Relaxed surfaces of AsScO3 (Pnma)

Miller indices refer to the conventional cell with roughly a = 6.0 Å, b = 7.8 Å, c = 5.2 Å. A slab's termination, or an adsorbate's site, needn't be the most stable one. Unless it was free, the lattice is the bulk crystal's, which may come from another functional.

A (001) slab (12 As, 36 O and 12 Sc atoms), relaxed in r2SCAN:
60
Lattice="6.0127 0 0 0 7.7669 0 0 0 29.406" pbc="T T F"
O 1.662 4.515 7.61
O 1.662 7.135 7.61
O 5.67 1.942 7.704
As 3.859 1.942 7.945
As 2.778 5.825 7.963
Sc 0.115 0.005 8.531
Sc 0.115 3.878 8.531
O 4.013 0.54 9.042
O 4.013 3.343 9.042
O 5.643 5.825 9.261
O 2.745 5.825 9.854
O 1.149 0.625 10.179
O 1.149 3.258 10.179
As 0.045 1.942 10.828
Sc 3.048 3.914 10.792
Sc 3.048 7.737 10.792
As 5.981 5.825 11.03
O 4.955 4.44 11.601
O 4.955 7.21 11.601
O 3.365 1.942 11.727
O 0.336 1.942 12.575
O 1.917 4.459 12.703
O 1.917 7.191 12.703
As 2.962 5.825 13.281
As 3.066 1.942 13.491
Sc 0.027 3.889 13.474
Sc 0.027 7.761 13.474
O 4.116 0.578 14.136
O 4.116 3.305 14.136
O 5.715 5.825 14.325
O 2.709 5.825 15.08
O 1.11 0.578 15.27
O 1.11 3.305 15.27
As 0.06 1.942 15.915
Sc 3.033 3.889 15.932
Sc 3.033 7.761 15.932
As 5.968 5.825 16.125
O 4.923 4.459 16.703
O 4.923 7.191 16.703
O 3.342 1.942 16.831
O 0.359 1.942 17.679
O 1.949 4.44 17.805
O 1.949 7.21 17.805
As 2.975 5.825 18.376
As 3.051 1.942 18.578
Sc 0.041 3.914 18.614
Sc 0.041 7.737 18.614
O 4.155 0.625 19.227
O 4.155 3.258 19.227
O 5.752 5.825 19.552
O 2.636 5.825 20.145
O 1.007 0.54 20.364
O 1.007 3.343 20.364
Sc 3.121 0.005 20.875
Sc 3.121 3.878 20.875
As 5.785 5.825 21.443
As 0.853 1.942 21.461
O 2.664 1.942 21.702
O 4.668 4.515 21.796
O 4.668 7.135 21.796

A (010) slab (8 As, 24 O and 8 Sc atoms), relaxed in r2SCAN:
40
Lattice="5.1027 0 0 0 6.0127 0 0 0 30.4338" pbc="T T F"
As 4.759 3.054 7.406
O 1.347 3.079 7.753
O 3.971 4.391 8.448
O 4.223 1.784 8.62
Sc 2.52 2.95 9.329
Sc 4.989 5.975 9.42
O 1.808 0.956 9.899
O 0.849 4.234 10.133
O 4.207 0.316 11.285
As 0.14 3.102 11.329
O 3.453 3.355 11.323
As 2.39 0.043 11.366
O 1.818 1.159 12.686
O 0.699 4.083 12.771
Sc 5.091 0.013 13.29
Sc 2.57 3.046 13.262
O 4.381 1.911 13.854
O 3.263 4.973 13.853
O 1.686 2.72 15.219
As 5.002 2.994 15.192
O 0.865 5.726 15.214
As 2.652 6 15.242
O 4.391 1.966 16.581
O 3.273 4.918 16.58
Sc 2.564 3.019 17.144
Sc 5.084 0.039 17.172
O 1.852 1.077 17.662
O 0.733 4.166 17.748
As 2.411 0.095 19.105
O 4.201 0.349 19.111
As 0.162 3.05 19.068
O 3.447 3.323 19.149
O 1.703 1.228 20.301
O 0.744 3.963 20.534
Sc 2.665 2.968 21.014
Sc 0.031 5.957 21.104
O 3.431 4.79 21.813
O 3.683 1.385 21.986
O 1.204 0.072 22.681
As 2.895 0.048 23.028

A (110) slab (12 As, 36 O and 12 Sc atoms), relaxed in r2SCAN:
60
Lattice="5.1027 0 0 0 9.8223 0 0 0 29.1087" pbc="T T F"
As 0.064 0.617 7.415
O 0.117 2.374 7.641
O 3.467 0.353 7.696
O 4.263 7.533 8.218
Sc 2.643 8.681 8.671
O 0.735 0.019 9.084
Sc 0.084 3.672 9.059
O 1.671 6.807 9.409
O 4.327 5.361 9.743
As 5.002 7.11 9.725
As 2.499 2.084 9.825
O 1.975 3.854 9.795
O 4.222 2.305 10.236
O 3.275 9.316 10.525
Sc 2.569 5.584 10.91
Sc 0.049 0.532 10.983
O 1.826 1.707 11.465
O 0.916 8.694 11.969
O 3.285 7.143 12.149
As 0.131 4.055 12.235
O 0.739 5.756 12.214
As 2.691 8.856 12.202
O 3.452 4.194 12.422
O 4.401 1.323 12.87
Sc 2.588 2.454 13.334
Sc 0.024 7.352 13.381
O 0.73 3.583 13.878
O 1.704 0.737 14.294
As 5.017 0.902 14.527
O 4.42 8.988 14.542
As 2.466 5.839 14.581
O 1.869 7.575 14.567
O 4.256 6.004 14.815
O 3.281 3.157 15.231
Sc 2.575 9.211 15.728
Sc 0.037 4.287 15.775
O 1.85 5.417 16.238
O 0.901 2.546 16.687
O 3.291 0.985 16.895
As 2.683 2.686 16.874
As 0.14 7.707 16.906
O 0.734 9.42 16.96
O 3.467 7.869 17.139
O 4.377 5.034 17.644
Sc 2.601 6.209 18.126
Sc 0.018 1.157 18.198
O 0.723 7.247 18.584
O 1.67 4.435 18.873
O 4.526 2.887 19.313
As 5.05 4.657 19.284
O 1.776 1.379 19.366
As 2.451 9.453 19.384
O 4.222 9.756 19.699
Sc 2.636 3.068 20.049
O 3.286 6.722 20.024
Sc 0.092 7.881 20.438
O 1.712 9.03 20.89
O 0.916 6.387 21.413
O 2.669 4.366 21.467
As 2.616 6.124 21.694

A (100) slab (8 As, 24 O and 8 Sc atoms), relaxed in r2SCAN:
40
Lattice="5.1027 0 0 0 7.7669 0 0 0 29.8469" pbc="T T F"
As 2.629 5.825 7.65
O 2.389 4.465 8.592
O 2.389 7.186 8.592
O 2.238 1.942 10.13
As 5.024 5.825 10.367
Sc 2.358 0.121 10.584
Sc 2.358 3.763 10.584
O 3.36 5.825 10.855
O 0.53 4.433 11.351
O 0.53 7.217 11.351
O 3.213 0.589 12.45
O 3.213 3.295 12.45
O 0.784 1.942 13.022
Sc 4.998 0.003 13.365
Sc 4.998 3.881 13.365
As 2.54 1.942 13.479
As 2.324 5.825 13.516
O 4.113 5.825 13.698
O 1.759 4.464 14.569
O 1.759 7.186 14.569
O 4.31 0.581 15.278
O 4.31 3.303 15.278
O 1.561 1.942 16.149
As 4.875 1.942 16.331
As 5.091 5.825 16.368
Sc 2.447 3.886 16.482
Sc 2.447 7.764 16.482
O 3.336 5.825 16.825
O 0.661 4.472 17.397
O 0.661 7.178 17.397
O 3.082 0.55 18.495
O 3.082 3.334 18.495
O 0.809 1.942 18.992
Sc 4.91 4.004 19.263
Sc 4.91 7.646 19.263
As 2.472 1.942 19.48
O 4.789 5.825 19.717
O 4.941 0.581 21.255
O 4.941 3.302 21.255
As 0.078 1.942 22.196

A (110) slab (12 As, 36 O and 12 Sc atoms), relaxed in r2SCAN:
60
Lattice="5.1027 0 0 0 9.8223 0 0 0 30.5168" pbc="T T F"
As 2.403 2.292 7.96
O 2.532 4.039 8.106
O 1.38 9.433 8.147
O 4.029 1.799 8.315
O 2.728 7.137 9.07
Sc 0.094 0.652 9.362
As 2.416 8.822 9.38
Sc 2.234 5.346 9.451
O 1.741 1.904 9.754
As 5.071 4.042 10.532
O 0.449 5.796 10.545
O 0.929 8.736 10.483
O 3.343 4.19 10.848
O 4.33 1.307 11.225
Sc 2.492 2.345 11.595
Sc 0.227 7.493 11.825
O 0.667 3.564 12.129
O 1.664 0.695 12.623
O 4.349 8.999 12.846
As 4.976 0.899 12.857
O 1.948 7.558 12.943
As 2.481 5.813 12.967
O 4.238 5.998 13.149
O 3.251 3.166 13.544
Sc 5.1 4.254 14.034
Sc 2.571 9.23 14.075
O 1.853 5.394 14.601
O 0.885 2.562 14.993
O 3.271 1.014 15.24
As 2.668 2.74 15.203
As 0.117 7.681 15.313
O 0.72 9.408 15.277
O 3.436 7.86 15.524
O 4.405 5.027 15.916
Sc 0.019 1.191 16.442
Sc 2.548 6.167 16.483
O 0.699 7.255 16.973
O 1.687 4.423 17.368
O 4.499 2.863 17.574
As 5.033 4.608 17.55
O 1.797 1.423 17.671
As 2.425 9.523 17.66
O 4.215 9.726 17.894
O 3.218 6.857 18.387
Sc 2.779 2.928 18.691
Sc 5.043 8.076 18.922
O 1.778 9.114 19.292
O 0.791 6.232 19.669
O 3.48 1.685 20.034
O 3.001 4.625 19.972
As 2.519 6.38 19.984
O 4.292 8.518 20.762
As 4.967 1.599 21.136
Sc 4.785 5.076 21.066
Sc 2.645 9.77 21.155
O 0.177 3.284 21.447
O 1.478 8.622 22.202
O 3.931 0.988 22.37
O 5.083 6.382 22.411
As 4.955 8.129 22.557

A (321) slab (28 As, 84 O and 28 Sc atoms), relaxed in r2SCAN:
140
Lattice="11.0687 0 0 -0.7453 12.8032 0 0 0 26.6229" pbc="T T F"
As 3.267 7.373 7.355
As 9.735 1.893 7.644
O 9.061 3.49 7.595
O 3.183 9.059 7.859
O 4.424 2.761 8.005
O -0.69 12.299 8.022
O 4.621 6.335 8.146
As 3.61 1.244 8.202
O 1.734 3.635 8.178
As 8.711 8.04 8.23
O 8.482 0.807 8.371
Sc 3.51 4.523 8.379
O 2.143 6.494 8.437
O 10.154 7.076 8.571
Sc 8.665 11.674 8.582
O 4.941 0.064 8.663
Sc 3.327 10.829 8.692
Sc 9.108 5.03 8.797
O 7.724 6.588 8.792
O 5.997 8.727 8.894
O 6.542 11.404 9.095
O 10.793 2.054 9.321
O -0.143 4.855 9.531
O 8.724 9.283 9.539
O 1.519 11.223 9.582
Sc 0.945 0.166 9.651
As 0.939 3.429 9.696
Sc 5.904 6.937 9.7
Sc 6.8 0.474 9.805
O 2.85 1.457 9.85
Sc 0.731 6.762 9.849
As 6.432 3.834 9.931
As 0.475 9.801 9.974
As 6.142 9.961 10.108
O 8.197 3.571 10.155
O 4.248 10.121 10.228
O 9.498 12.066 10.3
O 3.65 4.345 10.376
O 1.698 8.633 10.485
O 5.8 2.29 10.59
O 4.106 7.16 10.843
O 8.363 0.819 11.19
O 6.251 5.014 11.239
Sc 3.811 2.497 11.532
O 1.731 5.841 11.512
O 10.16 7.276 11.457
O 7.132 7.79 11.52
Sc 9.005 9.041 11.629
O -0.199 10.172 11.619
As 3.429 12.265 11.573
Sc 9.21 2.695 11.721
As 3.526 5.68 11.662
As 9.173 5.833 11.742
Sc 3.407 8.939 11.71
O 5.235 12.132 11.713
O 1.251 0.186 11.926
As 8.803 12.407 11.9
O 7.919 10.846 12.085
O 10.33 4.521 12.229
O 2.622 10.861 12.408
O 1.933 2.927 12.477
O 5.245 9.279 12.734
O 3.947 0.757 12.83
O 10.49 1.865 13.118
O 7.73 2.995 13.069
As 1.211 1.448 13.209
O 4.794 3.498 13.246
As 6.524 8.045 13.186
Sc 1.082 4.775 13.311
Sc 6.617 4.775 13.311
Sc 0.71 11.176 13.311
Sc 6.244 11.176 13.311
As 6.709 1.504 13.437
O 8.439 6.051 13.377
As 0.954 8.101 13.414
O 2.743 7.685 13.505
O 5.503 6.555 13.554
O 9.286 8.793 13.793
O 7.989 0.27 13.889
O 0.231 6.622 14.146
O 9.866 11.492 14.215
O 2.904 5.029 14.394
O 4.569 11.506 14.538
O 0.914 9.363 14.697
As 3.686 9.946 14.723
Sc 9.827 0.61 14.913
As 4.06 3.716 14.881
Sc 4.024 6.854 14.901
O 7.253 10.221 14.91
Sc 4.228 0.508 14.994
As 9.707 3.869 14.961
As 9.059 10.087 15.049
O 1.619 12.181 15.004
O 6.101 1.76 15.103
O 0.434 3.708 15.111
Sc 9.423 7.052 15.091
O 3.073 2.273 15.166
O 6.982 4.536 15.384
O 4.871 8.73 15.433
O 9.127 2.389 15.78
O 7.433 7.259 16.033
O 0.467 0.916 16.138
O 9.584 5.204 16.247
O 2.99 10.287 16.323
O 8.24 12.232 16.395
O 5.037 5.978 16.468
As 6.346 12.391 16.515
As 0.944 12.551 16.649
As 6.802 5.715 16.692
Sc 1.434 2.787 16.774
O 10.384 8.092 16.773
Sc 6.433 9.075 16.818
Sc 7.329 2.613 16.923
As 1.225 6.12 16.927
Sc 1.219 9.383 16.972
O -0.1 11.13 17.041
O 4.509 0.267 17.084
O 2.307 4.694 17.092
O 2.44 7.495 17.302
O 5.947 10.948 17.528
O 7.237 0.822 17.729
O 5.51 2.962 17.831
Sc 4.126 4.519 17.826
Sc 9.161 11.523 17.93
O 8.292 9.486 17.96
Sc 3.823 10.679 18.041
O 3.079 2.474 18.051
O 0.022 3.055 18.186
Sc 9.724 5.026 18.244
O 4.751 8.742 18.252
As 4.522 1.51 18.393
O 0.431 5.914 18.445
As 9.623 8.305 18.421
O 8.612 3.214 18.477
O 8.809 6.789 18.618
O 2.109 10.054 18.601
O 10.05 0.49 18.764
O 4.172 6.06 19.028
As 3.498 7.656 18.979
As 9.967 2.177 19.268

A (130) slab (20 As, 60 O and 20 Sc atoms), relaxed in r2SCAN:
100
Lattice="5.1027 0 0 0 19.6392 0 0 0 26.756" pbc="T T F"
As 2.101 18.886 7.378
O 3.766 18.529 7.644
O 5.011 3.943 7.717
O 1.295 17.232 7.702
O 4.251 7.362 8.096
As 3.305 11.386 8.124
O 4.114 14.728 8.072
As 5.034 2.308 8.325
Sc 0.086 5.756 8.416
Sc 2.316 15.67 8.353
O 1.672 11.329 8.602
O 3.367 2.116 8.789
O 1.555 19.362 9.049
O 1.979 6.244 9.056
O 3.866 10.033 9.113
Sc 4.928 18.109 9.193
Sc 2.97 8.141 9.271
O 4.358 12.415 9.438
As 4.624 14.188 9.642
O 1.328 14.351 9.606
O 3.231 16.806 9.642
As 2.488 4.71 9.898
O 0.632 2.51 10.14
O 4.216 5.081 10.147
O 1.015 8.852 10.101
Sc 0.477 10.816 10.149
Sc 2.381 1.242 10.231
O 4.223 19.544 10.499
O 0.713 16.925 10.879
As 0.351 7.479 11.075
O 3.669 7.795 11.198
As 2.435 17.376 11.163
O 2.034 11.998 11.348
Sc 5.1 3.846 11.581
O 1.884 5.141 11.562
O 3.181 2.73 11.681
Sc 2.304 14.011 11.662
O 1.502 0.184 12.027
O 3.103 15.871 12
As 4.826 0.386 12.113
As 2.643 10.459 12.11
O 4.434 10.585 12.196
O 0.555 14.548 12.532
O 0.97 7.991 12.694
Sc 4.926 16.548 12.845
Sc 2.753 6.69 12.862
O 4.551 5.496 12.978
O 4.223 18.513 12.995
O 0.814 2.873 13.285
As 2.581 3.213 13.305
As 0.029 13.044 13.451
O 3.366 13.384 13.471
O 2 10.761 13.778
O 1.671 17.383 13.761
Sc 0.202 9.567 13.894
Sc 2.375 19.348 13.911
O 3.522 8.266 14.062
O 3.106 1.709 14.224
O 1.882 5.672 14.56
As 0.092 5.798 14.646
As 2.274 15.871 14.643
O 4.053 16.073 14.729
O 0.551 0.387 14.756
Sc 4.855 2.246 15.094
O 0.63 13.527 15.075
O 4.435 11.116 15.194
Sc 2.549 12.411 15.175
O 4.585 4.259 15.408
O 1.118 8.462 15.558
As 4.986 18.521 15.593
As 2.903 8.778 15.681
O 3.264 18.971 15.877
O 1.672 16.352 16.257
Sc 4.932 15.015 16.525
Sc 3.028 5.442 16.607
O 1.664 11.176 16.609
O 3.183 13.747 16.616
O 3.566 7.406 16.655
As 5.039 11.547 16.858
O 3.879 1.906 17.15
As 2.072 2.069 17.114
O 0.68 19.09 17.114
O 1.807 3.842 17.318
Sc 0.418 8.116 17.485
O 1.314 6.224 17.643
Sc 2.377 17.787 17.563
O 4.531 10.013 17.7
O 4.106 16.534 17.707
O 0.816 14.141 17.967
O 4.223 4.928 18.154
Sc 2.637 10.501 18.34
Sc 4.868 0.587 18.403
As 2.483 13.949 18.431
As 0.754 4.871 18.632
O 1.563 1.529 18.684
O 1.699 8.895 18.66
O 2.46 12.314 19.039
O 1.215 17.367 19.112
O 3.846 18.664 19.054
As 4.652 17.011 19.378

A (121) slab (16 As, 48 O and 16 Sc atoms), relaxed in r2SCAN:
80
Lattice="7.8861 0 0 -1.2826 10.9941 0 0 0 26.4793" pbc="T T F"
O 0.126 1.204 7.557
As 6.662 2.156 7.797
O 7.229 3.701 8.177
O 2.943 0.064 8.291
O 3.08 6.792 8.353
O -0.717 9.047 8.536
As 1.916 7.991 8.798
Sc -0.153 10.969 8.914
As 2.499 2.914 8.956
O 6.051 6.331 8.957
As 5.744 8.196 8.973
O 1.959 4.58 9.223
Sc -0.01 5.246 9.35
Sc 4.082 5.481 9.371
Sc 3.1 10.798 9.487
O 6.375 0.151 9.797
O 4.193 3.428 9.765
O 1.348 2.044 10.036
O 0.815 7.114 9.999
O 2.983 8.854 10.062
O 5.905 8.313 10.824
O 0.498 10.126 10.817
O 3.731 1.039 10.964
O -0.421 4.363 11.136
O 3.658 6.182 11.223
As 6.904 0.119 11.524
Sc 4.614 2.737 11.744
Sc 0.041 8.255 11.66
O 6.538 1.868 11.829
Sc 4.015 8.234 11.792
Sc 0.687 2.7 11.912
O 2.625 3.677 11.914
As 6.297 5.54 11.964
As 2.247 5.416 12.071
As 1.522 10.944 12.069
O 4.296 10.242 12.439
O 1.922 8.119 12.647
O 1.576 1.039 12.826
O 5.381 4.433 13.012
O -0.379 6.354 12.997
O 4.964 7.353 13.483
O -0.797 9.275 13.467
O 4.29 1.675 13.654
O 2.662 5.589 13.833
O 0.289 3.465 14.041
As 3.063 2.764 14.41
As 2.337 8.291 14.409
As 6.174 8.167 14.515
Sc 5.18 0.013 14.567
O 1.959 10.03 14.566
O 7.215 0.845 14.651
Sc 0.57 5.473 14.687
Sc -0.03 10.97 14.736
Sc 4.543 5.453 14.819
As 6.849 2.594 14.955
O 0.927 7.525 15.256
O 5.006 9.345 15.344
O 2.136 1.674 15.515
O 4.086 3.581 15.662
O 6.566 5.394 15.655
O 4.519 0.669 16.444
O 1.601 4.853 16.417
O 3.77 6.594 16.48
O 7.378 2.562 16.682
O 0.392 10.279 16.714
Sc 1.484 2.909 16.992
Sc 0.503 8.226 17.108
Sc 4.594 8.461 17.13
O 2.625 9.128 17.256
As 6.726 5.511 17.507
O 6.419 7.376 17.522
As 2.085 10.794 17.524
Sc 4.737 2.739 17.566
As 2.668 5.716 17.681
O 5.301 4.661 17.943
O 1.504 6.916 18.126
O 2.924 2.649 18.189
O 5.242 10.007 18.302
As 7.091 0.557 18.682
O 5.741 1.509 18.922
